Relaxed structures: amorphous SiO2/HfO2 with an oxide layer of 75% Sm and 25% Dy

Each slab has the added oxide between SiO2 below and HfO2 above. Learned potentials melted, quenched and relaxed it. DFT then relaxed only its middle, for up to 12 steps.

A slab (Dy2Hf24O108Si24Sm6), relaxed in r2SCAN:
164
Lattice="10.5 0 0 0 10.5 0 0 0 29" pbc="T T F"
O 0.8 4.905 5.072
O 2.121 7.28 5.056
O 0.813 2.128 5.418
O 10.127 7.461 5.427
O 3.674 9.359 5.361
O 4.831 1.484 5.466
O 3.021 3.514 5.533
Si 0.868 6.426 5.64
O 6.137 9.443 5.697
Si 1.425 3.586 5.821
O 0.05 10.174 5.83
Si 4.831 10.38 5.94
Si 3.241 7.932 6.028
Si 4.372 2.923 6.221
O 5.405 4.219 6.206
O 4.287 6.705 6.213
O 6.742 6.724 6.449
Si 9.913 8.779 6.381
Si 0.687 0.964 6.567
O 8.355 8.876 6.611
Si 6.857 8.357 6.693
Si 5.452 5.758 6.819
O 2.126 0.716 7.31
O 1.055 6.288 7.258
O 1.073 3.748 7.396
O 2.691 8.242 7.545
O 4.603 10.493 7.532
O 10.264 1.556 7.791
O 4.023 2.496 7.764
O 0.096 8.623 7.843
Si 1.317 7.613 8.148
Si 3.498 0.993 8.162
O 6.269 8.581 8.178
O 5.309 5.519 8.426
Si 0.381 2.865 8.55
O 9.675 3.863 8.924
O 7.12 0.399 9.3
Si 6.667 9.345 9.542
O 3.477 0.727 9.743
O 1.28 2.558 9.834
O 1.343 7.457 9.763
Si 4.949 5.821 9.991
O 3.788 6.916 9.964
O 7.671 3.014 10.245
O 7.831 8.393 10.213
Si 8.922 4.058 10.311
Si 7.66 1.389 10.484
O 8.631 5.652 10.457
O 5.372 9.447 10.518
O 6.214 6.48 10.691
O 9.13 0.806 10.765
Si 2.595 7.56 10.82
Si 7.707 6.936 10.948
Si 4.022 10.245 10.918
O 4.514 4.67 11.102
O 2.909 9.112 11.206
Si 0.831 2.653 11.394
O 9.951 3.565 11.481
O 6.668 1.215 11.73
O 0.786 1.175 12.033
Si 9.895 0.286 12.127
O 1.939 3.446 12.206
O 2.221 6.791 12.174
O 10.272 9.241 12.173
O 4.235 0.661 12.269
O 8.112 7.09 12.485
Si 4.696 4.572 12.734
Sm 0.025 7.188 12.742
Si 5.554 1.478 12.832
O 5.34 3.095 13.057
O 9.064 0.837 13.376
O 5.504 5.779 13.426
Si 2.055 3.553 13.836
O 3.383 4.592 13.777
O 6.007 1.041 14.293
O 0.801 4.377 14.43
Dy 3.192 6.938 14.412
O 2.401 2.162 14.527
Dy 7.332 6.619 14.473
O 1.256 8.078 14.489
O 4.087 8.888 14.566
O 9.446 6.52 14.672
Sm 2.381 10.429 14.848
O 7.802 4.506 15.417
Sm 8.909 0.728 15.473
O 7.932 8.674 15.456
Sm 5.764 9.772 15.724
Sm 6.02 3.188 15.796
Hf 9.863 4.529 15.927
Hf 10.196 8.03 15.887
O 0.293 10.08 15.933
O 4.211 6.383 16.216
O 9.985 2.549 16.329
O 3.995 0.568 16.398
O 0.615 6.254 16.462
O 6.955 1.347 16.629
O 5.325 4.207 17.748
O 9.918 7.995 17.857
O 9.52 4.893 17.968
Hf 3.884 5.81 18.034
Sm 0.536 0.965 18.055
O 2.079 4.721 18.139
O 5.765 9.763 18.118
O 2.208 9.892 18.101
O 8.953 10.483 18.156
Hf 3.913 0.49 18.39
Hf 0.572 6.294 18.504
Hf 7.186 0.837 18.603
O 2.411 7.206 18.619
O 2.619 1.96 18.764
O 7.714 2.675 19.078
O 5.351 1.739 19.245
O 4.991 6.958 19.177
O 0.162 2.581 19.545
O 7.669 7.692 19.623
Hf 9.228 8.883 19.629
Hf 2.002 3.558 19.736
Hf 5.813 3.676 19.656
Hf 9.157 3.918 19.69
Hf 5.921 8.511 19.792
Hf 2.012 8.806 19.785
O 3.938 4.512 20.102
O 0.329 7.629 20.09
O 0.459 10.18 20.148
O 0.451 4.996 20.224
O 3.916 9.777 20.152
O 7.379 4.849 20.26
O 7.425 10.176 20.268
O 2.186 3.661 21.857
O 5.684 3.662 21.859
O 9.185 3.657 21.861
O 2.186 8.909 21.873
O 5.684 8.91 21.873
O 9.185 8.906 21.872
O 2.186 0.935 22.061
O 5.689 0.935 22.063
O 9.186 0.93 22.065
O 2.185 6.187 22.058
O 5.691 6.187 22.063
O 9.188 6.185 22.059
Hf 0.436 5.072 22.343
Hf 3.937 5.075 22.343
Hf 7.438 5.073 22.346
Hf 0.438 10.32 22.357
Hf 3.936 10.322 22.357
Hf 7.435 10.32 22.358
Hf 2.187 2.411 23.442
Hf 5.687 2.411 23.444
Hf 9.187 2.406 23.445
Hf 2.187 7.654 23.452
Hf 5.688 7.656 23.454
Hf 9.188 7.653 23.452
O 0.439 3.701 23.814
O 3.933 3.703 23.814
O 7.433 3.7 23.816
O 0.437 8.948 23.828
O 3.935 8.948 23.828
O 7.432 8.947 23.83
O 0.437 1.263 23.875
O 3.937 1.264 23.873
O 7.437 1.261 23.878
O 0.436 6.507 23.874
O 3.937 6.508 23.872
O 7.442 6.506 23.877

A slab (Dy2Hf24O108Si24Sm6), relaxed in r2SCAN:
164
Lattice="10.5 0 0 0 10.5 0 0 0 29" pbc="T T F"
O 8.537 1.519 5.119
O 7.318 6.586 5.221
O 7.627 9.33 5.155
O 8.149 4.062 5.393
O 9.685 7.836 5.351
O 0.241 3.421 5.461
O 1.026 5.926 5.625
Si 7.677 0.293 5.849
Si 9.214 2.897 5.778
O 5.529 4.662 5.765
Si 8.112 7.9 5.785
O 2.837 4.144 6.013
Si 7.079 5.138 5.955
Si 0.442 7.311 6.203
O 6.146 0.677 6.283
Si 1.261 4.443 6.262
O 1.574 8.473 6.469
Si 4.309 4.074 6.691
O 4.557 2.524 7.003
O 8.451 0.153 7.267
O 9.367 2.627 7.375
O 7.882 7.853 7.406
O 7.405 5.312 7.547
Si 5.653 1.527 7.602
O 10.353 6.924 7.654
O 3.285 7.091 7.767
O 0.984 4.418 7.882
Si 2.449 8.462 7.853
Si 8.473 1.536 8.136
O 4.376 4.827 8.126
O 7.002 2.208 8.205
O 3.362 9.729 8.201
Si 7.291 6.694 8.395
O 5.745 7.101 8.543
Si 4.351 6.326 8.701
O 5.075 0.815 8.983
O 1.433 8.468 9.099
Si 0.158 7.485 9.186
Si 0.737 4.623 9.451
O 8.933 1.241 9.612
Si 3.957 10.297 9.578
O 8.122 6.368 9.717
O 0.698 6.168 9.944
O 9.772 4.109 9.956
O 9.594 8.33 10.057
O 1.971 3.942 10.242
O 3.968 6.468 10.283
O 2.723 0.37 10.449
Si 8.505 5.002 10.537
O 4.626 9.09 10.46
O 7.215 4.096 10.671
Sm 7.561 1.898 11.168
Si 4.315 7.7 11.283
O 0.185 10.29 11.309
Si 9.529 9.167 11.445
Si 1.589 0.462 11.608
O 3.909 2.689 11.588
Si 2.407 3.255 11.634
O 8.035 9.789 11.746
O 1.316 2.039 11.838
O 8.921 5.46 12.034
O 5.685 0.772 12.132
O 5.64 7.463 12.184
O 3.067 7.96 12.295
Si 4.978 2.149 12.717
O 9.936 8.262 12.744
O 8.848 2.239 12.928
O 6.111 3.246 12.917
Hf 6.411 9.336 12.943
O 2.104 4.109 12.965
O 2.197 10.379 13.01
Sm 6.792 5.378 13.146
Sm 10.195 3.992 13.197
Si 2.931 9.01 13.531
O 7.635 7.958 13.9
O 4.207 1.864 14.117
O 4.404 9.442 14.096
Si 9.192 8.328 14.21
O 8.449 4.686 14.538
O 6.746 10.414 14.538
O 1.88 8.485 14.654
Dy 8.562 1.391 14.838
O 9.481 9.82 14.824
O 0.402 1.901 14.972
Sm 2.336 3.069 15.062
O 5.565 5.46 15.076
O 0.782 4.977 15.254
O 9.855 7.232 15.252
Hf 5.075 0.575 15.542
Sm 1.007 10.406 15.8
O 6.607 1.96 15.889
Hf 1.335 6.919 15.966
O 3.418 6.917 16.089
O 3.041 1.158 16.216
Hf 9.301 5.244 16.218
Si 4.505 5.709 16.202
O 3.55 4.394 16.499
O 9.091 3.157 16.706
Hf 7.08 3.458 17.141
O 4.601 10.025 17.252
O 7.657 5.37 17.355
O 1.476 8.363 17.393
O 0.192 6.005 17.54
O 5.076 5.955 17.752
O 5.187 2.745 17.95
O 1.079 0.675 17.966
Dy 3.738 8.11 18.12
O 9.428 9.437 18.069
Hf 3.218 0.888 18.318
Hf 3.66 4.226 18.561
O 2.36 2.799 18.691
Sm 10.138 2.379 18.836
O 7.766 2.992 18.925
O 2.559 5.869 18.995
O 7.034 0.369 19.158
Hf 0.694 9.499 19.155
O 2.704 9.661 19.241
Hf 0.65 5.971 19.499
Hf 6.239 6.216 19.532
O 7.579 7.578 19.502
Hf 6.129 2.034 19.633
Hf 8.234 9.449 19.595
O 4.86 7.505 19.931
O 4.467 0.985 19.953
O 5.114 4.281 19.994
O 10.23 4.303 19.95
O 10.364 7.758 20.002
O 9.888 0.437 20.056
O 6.163 2.435 21.642
O 6.161 5.939 21.645
O 6.161 9.446 21.641
O 0.916 2.43 21.663
O 0.914 5.935 21.666
O 0.915 9.437 21.664
O 3.634 2.437 21.846
O 3.632 5.939 21.842
O 3.632 9.438 21.844
O 8.888 9.434 21.848
O 8.888 2.432 21.85
O 8.889 5.936 21.853
Hf 4.751 0.688 22.125
Hf 10.006 0.683 22.145
Hf 4.75 4.188 22.126
Hf 10.003 4.183 22.147
Hf 4.749 7.69 22.123
Hf 10.004 7.686 22.147
Hf 2.17 2.434 23.245
Hf 7.411 2.433 23.231
Hf 2.17 5.936 23.245
Hf 7.411 5.936 23.232
Hf 2.17 9.436 23.246
Hf 7.412 9.437 23.229
O 0.875 0.688 23.622
O 6.119 0.692 23.601
O 0.873 4.185 23.622
O 6.118 4.19 23.599
O 0.874 7.687 23.622
O 6.119 7.695 23.595
O 3.319 0.685 23.662
O 8.561 0.682 23.664
O 3.317 4.188 23.66
O 8.557 4.183 23.663
O 3.319 7.686 23.661
O 8.559 7.686 23.665

A slab (Dy2Hf24O108Si24Sm6), relaxed in r2SCAN:
164
Lattice="10.5 0 0 0 10.5 0 0 0 29" pbc="T T F"
O 0.289 7.352 5.1
O 8.168 8.371 5.098
O 5.524 9.154 5.23
O 7.539 0.433 5.258
O 8.546 5.795 5.308
O 2.95 8.216 5.305
O 7.878 3.098 5.634
Si 9.219 7.242 5.633
Si 7.068 9.426 5.7
O 3.415 0.221 5.96
O 9.895 1.526 6.027
O 10.325 4.081 6.005
Si 1.636 7.568 6.026
Si 4.06 9.236 5.959
Si 8.265 1.59 6.135
Si 8.732 4.411 6.126
O 1.94 2.366 6.153
Si 0.412 2.685 6.57
O 2.099 6.208 6.799
Si 2.875 1.327 7.004
O 1.203 8.597 7.216
O 9.375 7.399 7.25
O 7.112 9.356 7.332
O 4.313 8.902 7.51
O 4.19 2.051 7.65
O 7.849 1.303 7.714
O 8.316 4.594 7.67
Si 10.303 8.498 8.014
O 9.588 9.929 7.964
O 1.874 0.763 8.194
O 0.317 2.795 8.199
O 5.764 4.244 8.199
O 3.12 4.274 8.224
Si 2.657 5.803 8.274
Si 8.041 10.284 8.3
Si 4.426 3.384 8.553
O 3.954 6.67 8.729
Si 7.237 4.381 8.857
Si 4.526 8.148 8.895
Si 1.171 1.853 9.173
O 1.491 5.748 9.43
O 6.065 8.051 9.379
O 7.466 3.005 9.641
O 0.01 8.176 9.565
O 7.741 0.165 9.846
O 7.318 5.719 9.758
O 3.55 8.776 9.954
O 4.49 2.986 10.116
Si 6.589 6.98 10.485
Si 7.634 1.676 10.564
O 1.427 2.12 10.651
O 3.888 0.618 10.863
Si 1.103 5.494 11.009
Si 0.511 8.509 11.076
O 10.323 4.497 11.229
O 1.6 9.699 11.157
Si 3.249 9.694 11.247
O 9.051 1.986 11.278
Si 4.713 1.926 11.36
O 6.308 1.594 11.494
O 5.431 6.476 11.451
O 7.701 7.622 11.49
O 1.043 7.047 11.622
O 2.291 4.909 11.938
O 9.826 9.027 11.992
Si 9.379 3.386 12.116
O 8.017 4.079 12.488
O 3.75 8.999 12.561
O 4.096 2.401 12.745
Si 8.435 8.56 12.664
Dy 1.985 2.884 12.783
Sm 3.573 6.78 12.764
O 7.654 9.861 13.1
Sm 6.996 5.814 13.234
O 10.268 2.868 13.363
O 4.922 5.433 13.838
O 8.681 7.46 13.844
Dy 6.825 0.425 14.707
O 6.058 7.887 14.841
O 1.725 2.363 14.862
O 3.61 7.552 14.967
O 4.67 10.33 15.194
O 8.129 2.047 15.402
Si 4.73 8.708 15.413
Hf 10.226 2.002 15.472
O 7.034 5.483 15.542
Hf 4.955 6 15.75
O 3.917 4.375 16.032
Sm 8.15 7.5 16.043
Sm 3.439 2.071 16.189
O 0.269 0.298 16.255
O 7.478 9.662 16.256
O 9.953 3.38 16.867
Sm 7.557 3.778 17.027
O 4.801 8.398 17.016
O 5.46 2.753 17.615
O 9.236 5.776 17.843
O 5.661 5.881 17.801
O 9.305 8.545 17.804
O 2.597 0.685 17.868
O 2.093 3.161 17.898
O 2.01 5.865 18.077
O 2.097 8.683 18.056
Hf 0.411 9.836 18.11
O 5.703 0.217 18.173
O 9.147 0.673 18.165
Hf 7.582 9.915 18.238
Hf 0.48 4.548 18.27
Sm 3.909 4.462 18.341
Hf 3.904 9.644 18.385
O 7.557 2.949 19.208
O 7.244 8.183 19.183
Hf 5.698 1.809 19.483
Hf 9.152 7.024 19.486
Hf 2.224 1.852 19.554
Hf 5.734 6.855 19.608
Hf 2.085 7.221 19.57
Hf 9.162 1.902 19.706
O 0.309 3.063 19.657
O 0.318 8.248 19.741
O 4.048 8.177 19.686
O 0.576 0.478 19.888
O 3.98 2.863 19.873
O 0.332 5.722 20.013
O 3.899 0.404 20.061
O 7.44 0.51 20.083
O 3.963 5.775 20.115
O 7.45 5.828 20.104
O 2.186 1.643 21.709
O 5.683 1.64 21.708
O 9.186 1.638 21.708
O 2.179 6.891 21.704
O 5.685 6.889 21.706
O 9.188 6.888 21.706
O 2.184 4.365 21.899
O 5.686 4.363 21.899
O 9.185 4.36 21.895
O 2.186 9.617 21.9
O 5.685 9.613 21.898
O 9.185 9.613 21.897
Hf 0.436 0.233 22.191
Hf 3.936 0.234 22.192
Hf 7.436 0.231 22.19
Hf 0.434 5.483 22.188
Hf 3.935 5.481 22.187
Hf 7.437 5.48 22.188
Hf 2.184 2.897 23.292
Hf 5.685 2.896 23.291
Hf 9.185 2.896 23.29
Hf 2.183 8.145 23.288
Hf 5.684 8.146 23.288
Hf 9.185 8.145 23.289
O 0.435 1.605 23.663
O 3.936 1.606 23.665
O 7.434 1.604 23.66
O 0.433 4.047 23.717
O 3.934 4.047 23.717
O 7.436 4.046 23.718
O 0.434 6.854 23.662
O 3.931 6.856 23.655
O 7.437 6.854 23.658
O 0.434 9.296 23.718
O 3.935 9.296 23.717
O 7.434 9.295 23.717

A slab (Dy2Hf24O108Si24Sm6), relaxed in r2SCAN:
164
Lattice="10.5 0 0 0 10.5 0 0 0 29" pbc="T T F"
O 8.62 4.161 5.025
O 5.714 4.137 5.217
O 0.747 5.16 5.183
O 2.702 7.331 5.31
O 5.277 7.773 5.496
O 3.892 2.138 5.645
O 7.341 6.293 5.634
Si 7.195 4.681 5.695
Si 10.064 4.243 5.844
O 3.81 9.864 5.822
O 3.202 4.806 5.933
Si 2.022 5.938 5.899
Si 4.367 3.67 6.067
Si 3.845 8.242 6.064
O 0.061 2.708 6.193
O 7.486 8.92 6.282
Si 6.628 7.547 6.35
O 9.301 0.423 6.463
Si 3.911 0.792 6.603
Si 8.727 9.537 7.114
O 7.202 4.192 7.233
O 9.757 8.275 7.196
Si 9.943 1.676 7.318
O 9.688 4.899 7.296
O 1.394 6.51 7.282
O 2.667 0.768 7.613
O 5.21 1.019 7.599
O 4.679 3.568 7.657
O 3.847 7.892 7.668
O 6.277 7.185 7.917
Si 0.535 7.675 8.003
Si 8.517 4.153 8.153
O 1.433 8.998 8.246
O 8.979 2.593 8.269
O 0.371 0.977 8.449
Si 5.148 2.332 8.585
O 8.257 10.079 8.564
Si 1.675 0.043 8.65
Si 4.896 7.31 8.775
O 4.588 5.841 9.378
O 6.465 2.589 9.506
O 0.174 7.053 9.468
O 3.843 2.286 9.594
O 8.33 4.892 9.553
O 4.988 8.454 9.904
O 2.231 0.232 10.163
Si 8.17 9.823 10.19
O 2.445 6.18 10.649
O 0.208 4.717 10.736
Si 0.832 6.247 10.736
Si 3.077 1.526 10.808
O 7.336 8.485 10.81
O 7.404 0.587 10.857
Si 7.298 2.2 10.862
Si 9.111 4.433 10.923
Si 3.966 5.747 10.881
O 8.832 2.813 10.95
O 9.573 9.615 10.951
Si 5.77 8.213 11.329
O 4.391 0.999 11.62
O 5.087 6.738 11.667
O 2.001 2.232 11.777
O 4.107 4.528 11.896
O 8.441 5.291 12.095
O 0.486 6.896 12.132
O 6.639 2.801 12.21
O 5.204 9.184 12.432
Dy 0.001 0.457 12.539
Dy 9.111 7.779 12.465
Si 4.598 0.08 12.91
Sm 6.276 5.101 12.876
O 6.982 7.356 13.152
Sm 2.326 3.907 13.459
O 8.9 1.524 13.64
O 3.141 10.346 13.581
O 9.946 9.282 13.733
O 5.628 0.626 14.03
Hf 6.986 2.179 14.221
O 1.094 1.165 14.378
O 3.35 2.397 14.537
O 5.686 3.732 14.554
Si 2.682 0.956 14.723
O 0.47 3.896 14.747
Si 7.126 7.374 14.775
O 8.675 6.896 14.994
Hf 9.976 2.22 15.262
O 8.231 3.495 15.27
O 6.041 6.278 15.278
O 6.995 8.798 15.436
O 3.135 5.285 15.487
Sm 9.749 8.835 16.001
O 3.19 0.326 16.111
O 6.954 1.46 16.134
Hf 4.957 4.83 16.116
Sm 9.763 5.199 16.199
O 9.98 0.526 16.336
Sm 5.611 10.237 16.329
O 0.678 7.037 16.396
O 9.676 2.86 17.217
Hf 2.232 6.111 17.261
Hf 7.567 2.948 17.397
O 5.616 3.52 17.508
O 7.985 5.021 17.715
O 1.045 4.686 17.785
O 8.239 9.582 17.773
O 4.128 5.498 17.947
O 4.393 9.237 17.953
O 0.638 9.539 18.055
Sm 2.625 0.412 18.322
Hf 9.644 0.741 18.313
O 7.954 1.673 18.799
O 3.755 2.18 18.874
O 2.27 7.242 18.939
O 0.781 1.725 19.079
Hf 4.433 3.895 19.333
O 6.481 7.286 19.335
O 9.29 7.333 19.428
Hf 0.806 3.647 19.529
Hf 7.891 5.713 19.533
Hf 4.562 8.309 19.615
Hf 0.744 8.352 19.61
Hf 7.827 8.89 19.552
O 2.572 4.473 20.065
O 6.225 4.636 20.066
O 9.616 4.615 20.053
O 2.635 9.51 20.097
O 5.999 9.689 20.079
O 9.6 9.914 20.084
O 0.86 3.299 21.715
O 4.359 3.304 21.713
O 7.867 3.299 21.715
O 0.864 8.548 21.723
O 7.872 8.547 21.724
O 4.363 8.553 21.721
O 0.859 0.576 21.918
O 4.361 0.578 21.913
O 7.864 0.574 21.917
O 0.862 5.827 21.916
O 4.363 5.83 21.908
O 7.864 5.827 21.913
Hf 2.613 4.716 22.197
Hf 6.112 4.717 22.196
Hf 9.613 4.714 22.201
Hf 2.61 9.964 22.206
Hf 6.111 9.965 22.205
Hf 9.613 9.962 22.209
Hf 0.86 2.053 23.303
Hf 4.36 2.054 23.297
Hf 7.861 2.051 23.301
Hf 0.863 7.299 23.308
Hf 4.365 7.3 23.303
Hf 7.866 7.298 23.306
O 2.611 0.908 23.728
O 6.109 0.907 23.726
O 9.61 0.906 23.731
O 2.61 3.349 23.672
O 6.109 3.348 23.667
O 9.611 3.347 23.677
O 2.616 6.154 23.725
O 6.113 6.154 23.724
O 9.612 6.152 23.729
O 2.612 8.596 23.679
O 6.114 8.596 23.677
O 9.616 8.594 23.686

A slab (Dy2Hf24O108Si24Sm6), relaxed in r2SCAN:
164
Lattice="10.5 0 0 0 10.5 0 0 0 29" pbc="T T F"
O 3.919 6.022 5.25
O 6.755 5.609 5.26
O 9.316 6.219 5.267
O 10.026 8.776 5.266
O 8.464 3.611 5.434
O 1.366 6.71 5.432
O 8.96 0.891 5.649
Si 8.218 5.173 5.833
Si 10.4 7.28 5.834
O 2.693 2.35 5.947
Si 5.292 5.45 5.933
O 5.055 3.831 6.001
O 0.951 0.298 6.114
Si 9.948 10.167 6.117
Si 2.692 6.386 6.284
Si 8.991 2.382 6.353
O 4.995 1.237 6.641
Si 4.161 2.634 6.618
O 0.071 2.704 6.625
Si 1.38 1.749 6.712
O 3.12 7.67 7.178
O 5.401 6.365 7.3
O 5.299 9.043 7.252
O 2.547 5.173 7.377
O 8.339 5.241 7.452
O 10.437 7.407 7.465
O 9.418 9.768 7.615
O 8.08 2.36 7.707
Si 5.199 0.071 7.767
Si 4.609 7.704 7.835
O 3.86 3.095 8.141
O 1.715 1.569 8.275
O 6.625 0.3 8.475
Si 9.597 8.398 8.464
O 3.906 0.121 8.746
Si 3.162 4.442 8.705
O 8.208 7.57 8.734
Si 8.342 5.941 8.893
Si 7.406 1.611 9.013
Si 2.764 1.058 9.429
O 4.463 7.773 9.437
O 1.737 4.151 9.51
O 9.872 5.628 9.513
O 4.053 5.302 9.739
O 6.229 2.379 9.893
O 7.251 5.365 9.917
O 10.255 8.623 9.905
O 8.585 1.235 10.054
Si 0.855 5.365 10.145
O 1.889 6.659 10.094
O 1.797 0.262 10.445
O 3.626 2.037 10.441
Si 3.513 6.743 10.377
Si 5.15 1.691 10.966
O 5.431 0.142 11.159
O 8.373 3.437 11.424
Si 7.537 4.799 11.421
Si 8.889 1.901 11.522
Si 9.741 8.652 11.469
Sm 5.94 8.587 11.593
O 8.176 8.672 11.584
O 0.034 1.982 11.657
O 0.57 4.996 11.725
Si 1.017 0.683 11.803
O 3.902 7.288 11.802
O 0.118 9.867 12.12
O 6.111 4.782 12.173
O 8.475 5.866 12.18
O 10.491 7.426 12.328
O 5.273 2.325 12.483
O 8.247 1.145 12.749
Si 10.027 5.888 12.664
O 1.973 0.92 13.057
Si 5.615 3.715 13.309
Sm 1.915 8.753 13.631
O 5.746 9.105 13.698
Sm 1.685 3.168 13.92
O 4.273 4.206 14.07
O 10.148 5.282 14.12
Dy 6.77 0.844 14.251
O 6.821 3.298 14.286
O 3.458 7.144 14.546
O 0.286 8.919 14.837
O 0.051 2.748 15.262
Hf 4.86 8.463 15.329
Sm 8.809 4.032 15.504
O 3.013 9.492 15.459
Hf 3.898 5.553 15.631
O 5.211 0.094 15.722
O 2.542 2.095 15.69
O 5.842 6.606 15.663
O 7.808 9.998 15.715
O 2.119 4.722 15.844
Dy 9.913 10.019 16.325
O 7.201 1.926 16.527
Hf 3.409 0.573 16.561
Hf 1.223 3.049 17.144
O 10.259 4.612 17.286
O 3.675 6.966 17.268
Hf 6.694 10.43 17.297
O 7.435 4.741 17.38
O 10.394 1.436 17.518
O 4.906 4.677 17.519
O 5.693 8.584 17.453
Hf 6.275 6.479 17.643
O 10.449 8.35 17.619
Sm 1.291 6.47 17.702
O 5.128 1.316 17.827
Hf 6.318 3.074 17.922
O 2.52 1.799 18.204
O 3.152 9.88 18.288
O 2.157 4.408 18.483
O 8.282 10.139 18.47
O 7.935 7.081 18.584
Hf 4.056 8.273 19.1
O 7.797 2.661 19.158
Sm 9.028 4.808 19.157
Hf 9.456 1.348 19.287
Hf 3.766 5.035 19.314
Hf 9.372 8.368 19.259
Hf 3.912 1.151 19.419
O 5.341 6.547 19.553
O 2.725 6.816 19.565
O 4.915 3.096 19.698
O 10.411 6.63 19.713
O 10.455 3.02 19.785
O 5.15 10.018 19.834
O 10.424 10.109 19.861
O 4.006 1.328 21.431
O 9.256 1.333 21.428
O 4.01 4.829 21.431
O 9.259 4.834 21.43
O 4.012 8.334 21.434
O 9.263 8.326 21.431
O 1.281 1.327 21.624
O 6.531 1.329 21.628
O 1.285 4.829 21.626
O 6.535 4.83 21.625
O 1.29 8.328 21.625
O 6.537 8.327 21.627
Hf 0.167 3.079 21.912
Hf 5.417 3.079 21.915
Hf 0.169 6.579 21.915
Hf 5.421 6.578 21.915
Hf 0.17 10.076 21.911
Hf 5.418 10.077 21.916
Hf 2.752 1.327 23.013
Hf 8.002 1.329 23.013
Hf 2.752 4.826 23.015
Hf 8.004 4.829 23.014
Hf 2.756 8.327 23.016
Hf 8.006 8.327 23.015
O 1.603 3.076 23.441
O 4.044 3.078 23.383
O 6.854 3.08 23.442
O 9.294 3.081 23.381
O 1.606 6.578 23.445
O 4.047 6.576 23.384
O 6.857 6.578 23.444
O 9.298 6.578 23.387
O 1.605 10.076 23.44
O 4.047 10.079 23.389
O 6.856 10.077 23.441
O 9.296 10.08 23.379

A slab (Dy2Hf24O108Si24Sm6), relaxed in r2SCAN:
164
Lattice="10.5 0 0 0 10.5 0 0 0 29" pbc="T T F"
O 10.09 9.16 5.011
O 9.346 1.275 5.095
O 10.116 6.56 5.081
O 9.196 4.045 5.227
O 2.081 8.043 5.32
Si 0.441 7.893 5.592
O 7.469 5.895 5.761
Si 9.2 10.285 5.787
Si 9.087 5.543 5.872
O 4.703 9.292 5.911
O 7.614 9.796 5.883
Si 9.341 2.633 6.016
O 5.853 1.203 6.077
O 4.55 5.86 6.068
Si 3.198 8.731 6.393
Si 6.062 10.117 6.422
O 5.995 3.833 6.538
Si 6.083 5.442 6.534
O 0.166 2.857 6.918
Si 6.465 2.39 7.02
O 8.076 2.392 6.996
O 2.293 9.936 6.987
O 0.282 7.858 7.234
O 10.027 10.475 7.192
O 1.754 5.787 7.335
Si 3.392 6.002 7.269
O 9.614 5.577 7.449
O 3.493 7.612 7.545
Si 1.002 10.329 7.887
O 6.267 6.156 7.977
Si 0.398 6.431 8.044
O 6.15 9.936 8.039
O 3.85 4.76 8.239
O 1.461 1.271 8.468
O 6.029 2.026 8.538
Si 0.568 2.601 8.46
Si 6.29 0.544 9.194
O 1.266 3.842 9.191
O 9.684 2.325 9.296
O 0.928 9.519 9.337
Si 6.468 6.284 9.612
O 0.105 6.723 9.59
Si 3.987 4.409 9.804
O 7.751 0.542 9.903
O 8.05 5.899 9.996
O 5.059 0.16 10.113
O 5.456 5.075 10.254
O 4.187 2.973 10.396
O 5.901 7.545 10.368
Si 8.986 1.456 10.474
O 2.744 5.151 10.674
Si 9.5 6.174 10.662
Si 1.38 4.193 10.785
Si 1.057 10.132 10.856
O 2.515 0.355 11.021
O 10.212 0.551 11.115
O 10.371 4.878 11.213
Si 4.099 0.194 11.366
O 8.373 2.421 11.629
O 1.304 2.998 11.815
Dy 5.686 3.342 11.98
O 9.349 7.068 12.002
O 1.018 9.037 12.063
Sm 4.638 6.971 12.232
O 4.277 9.348 12.3
O 4.711 1.355 12.372
O 6.431 5.428 12.629
Sm 9.95 3.303 13.038
O 2.556 7.069 13.037
O 4.053 4.228 13.226
Si 1.621 8.296 13.387
Si 9.405 6.958 13.624
Sm 4.285 0.191 14.191
O 7.336 3.463 14.18
O 1.347 4.077 14.231
O 9.4 5.376 14.184
O 0.267 7.648 14.209
Si 2.951 3.719 14.25
O 8.028 7.429 14.306
Hf 6.998 5.662 14.414
O 2.275 9.358 14.473
O 3.08 2.134 14.639
O 5.24 6.855 14.632
O 6.502 1.032 15.066
O 9.203 1.894 15.244
Si 7.581 2.253 15.194
O 3.197 4.422 15.804
Sm 0.869 5.392 15.948
O 6.136 5.007 16.18
O 2.405 6.924 16.189
Hf 4.308 6.238 16.272
O 3.944 0.28 16.422
Sm 2.421 9.082 16.736
O 7.394 2.626 16.834
Sm 2.837 2.231 16.889
Dy 6.063 0.755 17.235
Hf 9.83 1.576 17.243
O 0.608 3.268 17.318
O 0.973 0.475 17.385
O 4.457 7.972 17.57
O 8.291 0.307 17.872
Hf 6.353 4.048 17.905
O 4.559 5.133 18.037
O 4.797 2.464 18.052
O 7.996 5.102 18.235
O 1.09 5.563 18.527
O 4.716 10.397 18.741
O 1.255 8.721 18.815
O 10.12 1.835 19.291
O 2.382 1.899 19.374
Hf 0.874 3.668 19.398
Hf 4.723 8.539 19.496
Hf 1.091 0.135 19.631
O 6.491 1.688 19.688
O 6.066 7.031 19.731
Hf 1.018 7.016 19.846
Hf 8.002 0.388 19.878
Hf 4.391 1.373 19.912
Hf 4.394 5.538 19.919
Hf 7.95 6.088 19.89
O 9.557 7.197 19.901
O 3.231 7.205 20.023
O 6.216 4.519 20.222
O 2.775 4.366 20.335
O 6.537 9.576 20.329
O 9.858 4.449 20.367
O 2.965 9.996 20.387
O 9.834 9.951 20.373
O 1.091 0.546 21.965
O 4.602 0.541 21.97
O 8.102 0.546 21.967
O 1.085 5.794 21.962
O 4.601 5.791 21.964
O 8.09 5.797 21.965
O 1.091 3.27 22.156
O 4.594 3.265 22.154
O 8.091 3.27 22.158
O 1.096 8.521 22.152
O 4.599 8.518 22.157
O 8.097 8.519 22.162
Hf 2.842 4.384 22.443
Hf 6.343 4.388 22.448
Hf 9.84 4.389 22.446
Hf 2.847 9.637 22.449
Hf 9.847 9.641 22.449
Hf 6.35 9.636 22.451
Hf 1.091 1.804 23.547
Hf 4.595 1.803 23.549
Hf 8.094 1.803 23.548
Hf 1.093 7.054 23.542
Hf 4.596 7.051 23.546
Hf 8.096 7.051 23.55
O 2.844 0.512 23.916
O 6.351 0.513 23.92
O 9.847 0.513 23.923
O 2.843 5.761 23.908
O 6.345 5.761 23.922
O 9.84 5.762 23.918
O 2.843 2.953 23.974
O 6.34 2.954 23.977
O 9.842 2.955 23.976
O 2.844 8.201 23.974
O 6.344 8.203 23.979
O 9.849 8.204 23.976
